Relaxed structures from a DFT study of Cu on Ga's site at the Ga core of the 90° Shockley partial in GaAs (F-43m)

They can include metastable forms and reference structures, such as a clean host or a free molecule. Learned potentials proposed many of the starting structures, and made any amorphous part.

The defect in the dipole's cell (As288CuGa287, charge -1, net moment 1 μB), relaxed in r2SCAN:
576
Lattice="19.6274 -19.6999 0.0151 21.968 19.6999 -0.0305 0 0 16.0337" pbc="T T T"
As 15.688 -13.533 0.014
Ga 18.01 -12.714 0.011
As 10.981 -10.26 0.023
As 17.971 -10.251 0.01
Ga 20.291 -9.437 0.005
As 20.32 -6.977 0.007
As 27.2 -6.981 -0.004
Ga 22.637 -6.152 0.001
Ga 29.506 -6.191 0.011
Ga 8.602 -6.142 0.025
Ga 15.694 -6.137 0.002
As 8.515 -3.691 0.032
As 22.753 -3.692 -0.002
As 29.563 -3.736 -0.002
Ga 3.841 -2.868 0.01
Ga 18.171 -2.866 0
As 3.583 -0.406 0.011
As 18.496 -0.419 -0.005
Ga 1.214 0.417 0.003
As 35.46 2.824 0.01
As 21.13 2.872 -0.005
As 14.364 3.007 0.008
Ga 23.465 3.706 -0.011
Ga 37.773 3.707 -0.006
Ga 16.643 3.763 0.007
As 30.605 6.097 0.021
As 16.711 6.197 0.007
As 23.578 6.161 -0.004
Ga 19.005 7.001 -0.001
Ga 25.911 6.97 -0.002
Ga 32.944 6.951 0
As 12.134 9.425 -0.014
As 19.025 9.447 0.003
As 25.947 9.431 -0.003
Ga 14.431 10.219 0.022
Ga 21.324 10.269 -0.004
Ga 28.274 10.251 0.006
As 21.29 12.723 -0.005
As 28.249 12.715 -0.006
Ga 16.691 13.477 -0.01
Ga 23.595 13.546 -0.01
As 23.498 16.002 -0.015
Ga 18.859 16.802 -0.015
Ga 7.894 0.397 0.121
Ga 30.597 3.609 0.063
As 14.406 12.655 0.057
Ga 31.879 -3.009 0.185
Ga 13.881 0.628 0.293
As 32.441 -0.621 0.678
Ga 11.66 0.636 1.357
As 34.717 -0.608 1.76
As 12.244 -3.578 1.87
As 28.766 -0.471 1.919
Ga 24.308 0.426 1.927
As 10.974 2.953 1.914
As 17.002 -16.819 2.016
Ga 19.31 -15.993 2.011
As 19.181 -13.538 2.01
As 26.047 -13.503 1.988
Ga 14.476 -12.749 2.019
Ga 21.488 -12.723 2.002
As 14.466 -10.263 2.012
As 21.442 -10.265 2.005
As 28.303 -10.244 1.992
Ga 30.614 -9.498 2.001
Ga 9.82 -9.403 2.034
Ga 16.801 -9.434 2.016
Ga 23.743 -9.436 2.002
As 30.604 -7.073 2.002
As 16.833 -6.963 2.021
As 23.764 -6.982 2.003
As 9.832 -6.914 2.024
Ga 19.17 -6.152 2.012
Ga 26.068 -6.168 1.996
Ga 12.178 -6.061 1.953
As 5.032 -3.682 2.03
As 19.29 -3.69 2.016
As 26.156 -3.712 1.99
Ga 35.107 -3.026 2.008
Ga 21.628 -2.857 1.998
Ga 28.463 -2.928 1.996
Ga 14.681 -2.811 1.989
As 21.947 -0.408 1.982
Ga 17.491 0.415 2.039
Ga 39.305 0.427 1.974
As 4.248 2.864 2.001
As 17.714 2.873 2.01
As 24.63 2.872 1.982
Ga 34.164 3.564 2.009
Ga 20.016 3.703 2.006
Ga 27.009 3.662 1.989
Ga 6.495 3.756 1.959
Ga 13.216 3.836 1.982
As 27.088 6.132 1.995
As 34.106 6.067 1.997
As 20.125 6.159 2.004
As 13.274 6.252 2.007
Ga 29.438 6.937 2.032
Ga 8.698 7.028 1.957
Ga 15.577 6.998 2.012
Ga 22.435 6.987 2.002
As 15.583 9.431 2.022
As 22.472 9.444 2.003
As 29.463 9.424 2.01
Ga 17.872 10.254 2.009
Ga 24.788 10.267 2.001
As 17.833 12.7 2.009
As 24.764 12.726 1.999
Ga 20.12 13.531 1.999
Ga 27.083 13.559 2.002
As 20.014 15.983 1.991
Ga 22.297 16.819 1.981
As 22.009 19.279 1.958
Ga 32.891 -6.296 2.104
Ga 7.351 -2.81 2.071
As 15.205 -0.4 2.075
Ga 4.663 0.415 2.066
As 31.708 2.766 2.118
As 32.855 -3.87 2.211
As 7.028 -0.358 2.241
Ga 31.024 0.385 2.391
As 11.759 -0.362 3.658
Ga 11.185 -2.754 3.923
As 38.095 -0.427 3.921
Ga 27.637 0.395 3.894
Ga 35.699 0.404 3.923
Ga 9.856 3.814 3.938
As 9.846 6.244 3.947
As 20.446 -16.829 4.022
Ga 22.736 -16 4.02
As 15.682 -13.546 4.019
As 22.621 -13.548 4.013
Ga 18.006 -12.724 4.015
Ga 24.909 -12.722 4.007
As 10.984 -10.273 4.03
As 17.971 -10.261 4.015
As 24.862 -10.275 4.007
Ga 27.154 -9.469 3.999
Ga 13.306 -9.394 4.011
Ga 20.29 -9.445 4.01
As 20.319 -6.984 4.011
As 27.15 -7.037 4.002
As 13.322 -6.904 3.993
Ga 29.461 -6.329 4.004
Ga 22.632 -6.155 4.005
Ga 15.677 -6.111 4.027
Ga 8.675 -6.014 4.031
As 29.452 -3.916 3.984
As 36.227 -3.752 4.042
As 22.743 -3.697 4.001
As 15.77 -3.643 4.041
As 8.702 -3.507 4.036
Ga 3.786 -2.886 4.019
Ga 25.058 -2.873 3.99
Ga 18.151 -2.849 4.023
As 3.439 -0.432 4.002
As 25.327 -0.42 3.969
Ga 1.126 0.413 3.998
Ga 20.855 0.421 4.026
As 28.146 2.821 4.016
As 14.286 2.874 3.965
As 21.149 2.872 4.005
As 35.426 2.851 4.001
As 7.577 3.002 3.987
Ga 16.579 3.691 4.007
Ga 23.484 3.701 3.994
Ga 37.765 3.693 3.984
As 16.68 6.146 4.014
As 23.595 6.162 3.999
Ga 32.945 6.933 4.012
Ga 12.136 7.027 4.007
Ga 18.979 6.969 4.008
Ga 25.928 6.981 3.998
As 19.008 9.422 4.01
As 12.129 9.452 4.008
As 25.971 9.451 4
Ga 14.438 10.204 4.034
Ga 21.307 10.253 4.006
Ga 28.303 10.292 4.008
As 21.27 12.707 4.004
As 28.309 12.775 4
Ga 16.684 13.498 4.021
Ga 23.572 13.529 3.998
As 23.457 15.982 3.991
Ga 18.849 16.82 3.988
As 18.506 -0.404 4.086
Ga 14.053 0.399 4.064
Ga 30.572 3.608 4.115
As 30.596 6.094 4.062
As 14.42 12.63 4.07
Ga 31.667 -3.043 4.209
Ga 8.076 0.616 4.295
As 31.14 -0.638 4.682
Ga 10.304 0.609 5.337
As 28.851 -0.63 5.746
As 10.945 2.931 5.912
As 16.966 -16.828 6.027
Ga 19.279 -16.003 6.028
As 19.164 -13.545 6.025
As 26.044 -13.505 6.024
Ga 14.512 -12.708 6.027
Ga 21.473 -12.729 6.022
As 21.429 -10.272 6.019
As 28.304 -10.252 6
As 14.485 -10.236 6.014
Ga 30.606 -9.475 6.026
Ga 9.82 -9.405 6.033
Ga 16.816 -9.426 6.02
Ga 23.73 -9.447 6.011
As 30.597 -7.05 6.031
As 16.847 -6.963 6.019
As 23.746 -6.996 6.012
As 9.828 -6.914 6.032
Ga 19.18 -6.152 6.018
Ga 26.049 -6.2 6.007
Ga 12.169 -6.055 6.015
As 26.11 -3.754 6.001
As 5.001 -3.709 6.013
As 19.3 -3.695 6.018
As 12.22 -3.566 6.016
Ga 28.412 -3.032 5.971
Ga 21.637 -2.864 6.012
Ga 35.06 -2.917 6.031
Ga 7.305 -2.817 6.013
As 34.759 -0.459 5.975
As 21.956 -0.416 6.029
Ga 4.471 0.405 6.034
Ga 24.282 0.434 5.999
Ga 39.241 0.413 5.954
As 4.239 2.87 6.009
As 17.691 2.866 6.016
As 24.613 2.878 6.008
Ga 13.231 3.723 5.975
Ga 20.008 3.689 6.006
Ga 26.976 3.689 5.997
Ga 34.241 3.677 6.044
Ga 6.501 3.754 6.018
As 20.12 6.148 6.01
As 34.16 6.142 6.014
As 13.257 6.171 5.994
As 27.077 6.151 6.01
Ga 8.703 7.012 5.964
Ga 15.553 6.97 6.018
Ga 22.433 6.974 6.004
Ga 29.424 6.962 6.044
As 15.572 9.41 6.037
As 22.468 9.432 6.006
As 29.458 9.439 6.02
Ga 17.864 10.236 6.014
Ga 24.784 10.251 6.004
As 17.829 12.683 6.018
As 24.751 12.709 5.999
Ga 20.111 13.534 6.006
Ga 27.066 13.538 5.996
As 20 15.989 5.998
Ga 22.283 16.822 5.993
As 21.969 19.281 5.966
Ga 32.893 -6.279 6.08
As 32.851 -3.854 6.148
Ga 14.627 -2.781 6.066
As 6.746 -0.409 6.07
Ga 17.304 0.422 6.084
As 31.904 2.83 6.122
As 14.911 -0.329 6.22
Ga 32.474 0.433 6.403
As 10.158 -0.392 7.625
Ga 10.801 -2.77 7.92
As 25.486 -0.423 7.935
Ga 27.887 0.408 7.881
Ga 9.858 3.785 7.915
As 20.448 -16.83 8.031
Ga 22.745 -16.007 8.036
As 15.684 -13.539 8.035
As 22.629 -13.549 8.024
Ga 18.005 -12.717 8.034
Ga 24.91 -12.691 8.022
As 10.983 -10.265 8.04
As 17.969 -10.254 8.03
As 24.873 -10.247 8.017
Ga 13.312 -9.414 8.023
Ga 20.288 -9.439 8.026
Ga 27.171 -9.442 8.004
As 20.318 -6.978 8.026
As 27.18 -7.001 8.013
As 13.344 -6.935 8.004
Ga 22.634 -6.154 8.02
Ga 29.481 -6.22 8.029
Ga 8.592 -6.123 8.032
Ga 15.693 -6.136 8.027
As 29.516 -3.78 8.012
As 36.209 -3.759 8.025
As 8.497 -3.668 8.032
As 15.807 -3.677 8.031
As 22.751 -3.693 8.018
Ga 3.805 -2.875 8.026
Ga 18.168 -2.867 8.028
Ga 25.072 -2.864 8.006
As 38.211 -0.431 7.992
Ga 1.116 0.409 8.03
Ga 20.814 0.42 8.017
Ga 35.881 0.355 8
As 28.186 2.848 7.975
As 35.447 2.814 8.03
As 7.63 2.868 7.989
As 21.127 2.868 8.018
As 14.355 2.997 8.011
Ga 23.464 3.702 8.011
Ga 37.755 3.698 8.016
Ga 16.635 3.753 8.019
As 30.605 6.096 8.042
As 9.838 6.218 7.96
As 16.707 6.189 8.022
As 23.577 6.157 8.014
Ga 32.947 6.943 8.022
Ga 12.135 6.994 7.99
Ga 19 6.995 8.014
Ga 25.911 6.967 8.016
As 12.132 9.423 8
As 19.019 9.442 8.019
As 25.946 9.428 8.014
Ga 14.427 10.224 8.039
Ga 21.317 10.264 8.01
Ga 28.273 10.251 8.024
As 21.277 12.717 8.008
As 28.245 12.714 8.009
Ga 16.676 13.5 8.014
Ga 23.58 13.538 8.004
As 23.471 15.991 7.994
Ga 18.839 16.81 8.005
As 3.446 -0.425 8.068
As 18.479 -0.419 8.05
Ga 7.861 0.376 8.073
Ga 30.597 3.608 8.088
As 14.398 12.661 8.078
Ga 31.803 -3.002 8.177
Ga 13.843 0.621 8.302
As 32.29 -0.653 8.577
Ga 11.57 0.656 9.29
As 12.203 -3.544 9.9
As 34.689 -0.519 9.928
Ga 24.311 0.423 9.949
As 10.98 2.982 9.901
As 16.993 -16.824 10.039
Ga 19.298 -15.996 10.037
As 19.179 -13.54 10.033
As 26.057 -13.521 10.007
Ga 14.474 -12.752 10.04
Ga 21.485 -12.724 10.029
As 14.466 -10.265 10.032
As 21.44 -10.266 10.026
As 28.308 -10.246 10.003
Ga 30.618 -9.493 10.016
Ga 9.819 -9.402 10.044
Ga 16.8 -9.435 10.036
Ga 23.74 -9.438 10.024
As 30.608 -7.068 10.018
As 16.834 -6.965 10.042
As 23.761 -6.985 10.023
As 9.825 -6.913 10.029
Ga 19.171 -6.154 10.033
Ga 26.064 -6.174 10.016
Ga 12.163 -6.038 9.975
As 5.014 -3.692 10.034
As 19.291 -3.693 10.039
As 26.15 -3.72 10.012
Ga 21.629 -2.86 10.02
Ga 28.454 -2.934 10.015
Ga 35.107 -2.917 10.041
Ga 14.644 -2.811 10.015
As 28.745 -0.478 9.961
As 21.95 -0.411 10.007
Ga 4.677 0.395 10.038
Ga 39.302 0.419 10.007
As 4.28 2.856 10.011
As 17.692 2.867 10.031
As 24.63 2.869 10.002
Ga 34.176 3.548 10.041
Ga 6.549 3.731 10.004
Ga 20.002 3.696 10.025
Ga 27.01 3.66 10.007
Ga 13.218 3.851 9.975
As 27.088 6.13 10.013
As 34.107 6.058 10.02
As 20.117 6.152 10.021
As 13.274 6.264 10.016
Ga 8.703 7.024 9.962
Ga 15.578 7.002 10.025
Ga 22.428 6.982 10.018
As 15.582 9.436 10.038
As 22.466 9.439 10.017
As 29.463 9.42 10.028
Ga 17.871 10.257 10.022
Ga 24.781 10.262 10.016
As 17.83 12.703 10.022
As 24.755 12.72 10.011
Ga 20.117 13.532 10.014
Ga 27.072 13.554 10.013
As 20.01 15.982 10.004
Ga 22.291 16.816 10
As 21.996 19.274 10.008
Ga 32.888 -6.253 10.118
Ga 7.31 -2.77 10.051
As 15.095 -0.391 10.139
Ga 17.416 0.413 10.083
As 31.718 2.748 10.132
Ga 29.44 6.932 10.052
As 32.858 -3.826 10.201
As 7.038 -0.337 10.222
Ga 31.02 0.362 10.37
As 11.451 -0.3 11.672
Ga 11.08 -2.744 11.945
Ga 27.627 0.399 11.921
Ga 35.839 0.402 11.906
Ga 9.886 3.857 11.926
As 20.467 -16.829 12.037
Ga 22.765 -16.012 12.025
As 22.635 -13.556 12.029
As 15.69 -13.541 12.038
Ga 18.01 -12.719 12.034
Ga 24.924 -12.726 12.021
As 10.981 -10.271 12.044
As 17.975 -10.259 12.033
As 24.869 -10.278 12.024
Ga 27.16 -9.47 12.012
Ga 13.301 -9.391 12.025
Ga 20.293 -9.443 12.03
As 20.323 -6.985 12.03
As 27.156 -7.038 12.019
As 13.316 -6.899 12.005
Ga 29.466 -6.323 12.019
Ga 22.635 -6.155 12.025
Ga 15.672 -6.111 12.044
Ga 8.661 -6.033 12.034
As 29.462 -3.911 12.002
As 22.748 -3.7 12.021
As 36.243 -3.746 12.039
As 8.652 -3.544 12.022
Ga 3.8 -2.883 12.031
Ga 18.141 -2.852 12.039
Ga 25.062 -2.877 12.013
As 3.503 -0.427 12.021
As 25.325 -0.424 11.993
As 38.197 -0.425 12.003
Ga 1.177 0.416 12.022
Ga 20.84 0.42 12.039
As 28.148 2.821 12.034
As 35.449 2.846 12.034
As 7.696 2.917 11.974
As 14.247 2.89 11.982
As 21.142 2.87 12.021
Ga 16.56 3.686 12.028
Ga 23.478 3.699 12.01
Ga 37.769 3.7 12.008
As 16.67 6.143 12.03
As 23.59 6.16 12.015
As 9.865 6.275 11.96
Ga 32.946 6.934 12.026
Ga 12.151 7.046 12.022
Ga 18.972 6.966 12.023
Ga 25.923 6.979 12.014
As 19.007 9.419 12.022
As 25.965 9.447 12.015
As 12.138 9.468 12.025
Ga 14.444 10.225 12.048
Ga 21.306 10.253 12.021
Ga 28.297 10.285 12.023
As 21.273 12.707 12.018
As 28.298 12.764 12.011
Ga 16.692 13.511 12.033
Ga 23.576 13.531 12.013
As 23.468 15.985 12.006
Ga 18.87 16.822 12.012
As 15.758 -3.643 12.055
As 18.484 -0.407 12.1
Ga 13.862 0.438 12.1
Ga 30.583 3.589 12.127
As 30.601 6.082 12.081
As 14.424 12.651 12.079
Ga 31.68 -3.033 12.212
Cu 8.003 0.608 12.2
As 31.173 -0.631 12.721
Ga 10.209 0.682 13.568
As 28.869 -0.616 13.762
As 34.834 -0.461 13.941
As 16.988 -16.823 14.047
Ga 19.299 -15.999 14.04
As 19.177 -13.541 14.04
As 26.067 -13.522 14.029
Ga 14.514 -12.705 14.039
Ga 21.485 -12.729 14.032
As 21.437 -10.27 14.035
As 14.485 -10.235 14.026
As 28.313 -10.244 14.018
Ga 30.614 -9.466 14.044
Ga 9.818 -9.405 14.047
Ga 16.816 -9.426 14.035
Ga 23.737 -9.443 14.025
As 16.848 -6.965 14.031
As 23.755 -6.992 14.029
As 30.607 -7.038 14.047
As 9.821 -6.916 14.042
Ga 19.181 -6.154 14.032
Ga 26.059 -6.195 14.024
Ga 12.16 -6.052 14.025
As 5.022 -3.701 14.029
As 19.301 -3.698 14.029
As 26.128 -3.75 14.022
As 12.198 -3.558 14.01
Ga 28.431 -3.016 13.986
Ga 21.637 -2.866 14.026
Ga 35.093 -2.923 14.029
Ga 7.345 -2.85 14.038
As 7.031 -0.416 14.047
As 21.958 -0.417 14.033
Ga 4.673 0.409 13.989
Ga 24.277 0.437 14.011
Ga 39.337 0.426 13.99
As 4.299 2.864 14.005
As 17.68 2.867 14.032
As 24.612 2.88 14.021
As 10.917 2.999 13.951
Ga 6.575 3.726 13.973
Ga 13.238 3.731 14.014
Ga 20.002 3.69 14.021
Ga 26.975 3.693 14.009
As 20.117 6.15 14.026
As 34.16 6.149 14.032
As 13.252 6.179 14.017
As 27.075 6.154 14.025
Ga 8.713 7.02 13.981
Ga 15.553 6.973 14.037
Ga 22.431 6.976 14.019
As 15.573 9.414 14.05
As 22.468 9.435 14.023
As 29.456 9.437 14.035
Ga 17.869 10.234 14.028
Ga 24.785 10.255 14.02
As 17.841 12.678 14.025
As 24.758 12.715 14.016
Ga 20.123 13.531 14.024
Ga 27.076 13.543 14.012
As 20.024 15.984 14.017
Ga 22.308 16.821 14.015
As 22.048 19.283 14.005
Ga 32.904 -6.268 14.096
Ga 14.607 -2.776 14.074
Ga 17.27 0.424 14.084
As 31.923 2.816 14.148
Ga 34.256 3.685 14.053
Ga 29.425 6.96 14.056
As 32.874 -3.838 14.157
As 14.854 -0.319 14.208
Ga 32.587 0.43 14.415
As 10.179 -0.413 15.791
As 25.482 -0.419 15.947
Ga 27.88 0.414 15.886
Ga 35.943 0.383 15.92
As 20.473 -16.829 16.039
Ga 22.769 -16.01 16.023
As 22.644 -13.549 16.032
Ga 24.923 -12.688 16.019
As 24.884 -10.24 16.028
Ga 13.312 -9.417 16.033
Ga 27.183 -9.427 16.021
As 13.346 -6.941 16.008
As 36.233 -3.784 16.022
As 15.811 -3.678 16.027
Ga 25.074 -2.861 16.018
Ga 10.822 -2.812 15.951
As 38.249 -0.434 15.996
Ga 20.824 0.424 16.014
As 7.631 2.875 16.019
As 28.185 2.852 15.988
Ga 9.855 3.808 15.984
As 9.836 6.234 15.992
Ga 12.137 6.997 16.019
